Relaxed point defects in KAcTe2 (Fd-3m)

Each is one defect in a periodic cell, named by the atoms that it adds and removes. Nearby atoms may have rearranged, and its site needn't be the most stable one. Unless it was free, the lattice is the bulk crystal's, which may come from another functional.

One Te vacancy (Ac16K16Te31, net moment 1 μB), relaxed in r2SCAN+rVV10:
63
Lattice="0 13.7387 0 -13.7387 0 0 -13.7387 13.7387 13.7387" pbc="T T T"
Te -3.536 0.097 0.097
Te -6.796 3.346 0.123
Te -10.393 6.942 0.123
Te -13.642 10.203 0.097
Te -3.52 3.347 3.347
Te -13.616 6.942 3.346
Te -10.392 10.219 3.347
Te -6.796 13.861 3.346
K -13.761 3.436 3.436
Ac -6.769 3.439 3.439
K -17.167 6.879 3.433
Ac -10.3 6.97 3.439
Ac -13.754 10.306 3.433
K -6.86 10.31 3.433
K -10.303 13.716 3.436
Ac -3.433 13.724 3.433
Te -6.987 6.752 3.522
Te -17.082 10.396 3.525
Te -13.82 13.657 3.518
Te -10.217 6.752 6.752
Te -13.83 10.399 6.768
Te -17.079 13.647 6.768
Te -6.987 17.261 6.752
Ac -20.602 6.876 6.876
K -13.746 6.876 6.876
Ac -17.175 10.302 6.874
K -10.306 10.31 6.879
K -20.602 13.732 6.876
Ac -13.745 13.733 6.869
Te -10.393 13.861 6.942
Te -13.616 17.085 6.942
K -17.167 17.172 6.879
Te -17.27 6.958 6.958
Te -20.52 10.208 6.958
Ac -10.3 17.178 6.97
Te -17.268 10.21 10.21
Te -13.642 13.836 10.203
Te -10.392 17.085 10.219
Te -20.52 20.696 10.208
Ac -20.604 10.302 10.302
K -13.745 10.302 10.302
K -17.176 13.732 10.302
Ac -10.306 13.724 10.306
K -20.598 17.172 10.31
Ac -13.754 17.172 10.306
K -24.044 20.618 10.31
Ac -17.175 20.613 10.302
Te -23.952 10.396 10.396
Te -20.709 13.647 10.399
Te -17.082 17.264 10.396
Te -13.83 20.507 10.399
Te -17.079 20.507 13.647
Te -20.709 24.137 13.647
Te -23.959 13.657 13.657
Ac -20.608 13.733 13.733
K -13.754 13.723 13.723
K -24.041 17.175 13.716
Ac -17.172 17.172 13.724
Te -13.82 17.257 13.657
K -20.602 20.614 13.732
Ac -13.745 20.608 13.733
Ac -24.044 24.044 13.724
K -17.176 24.04 13.732
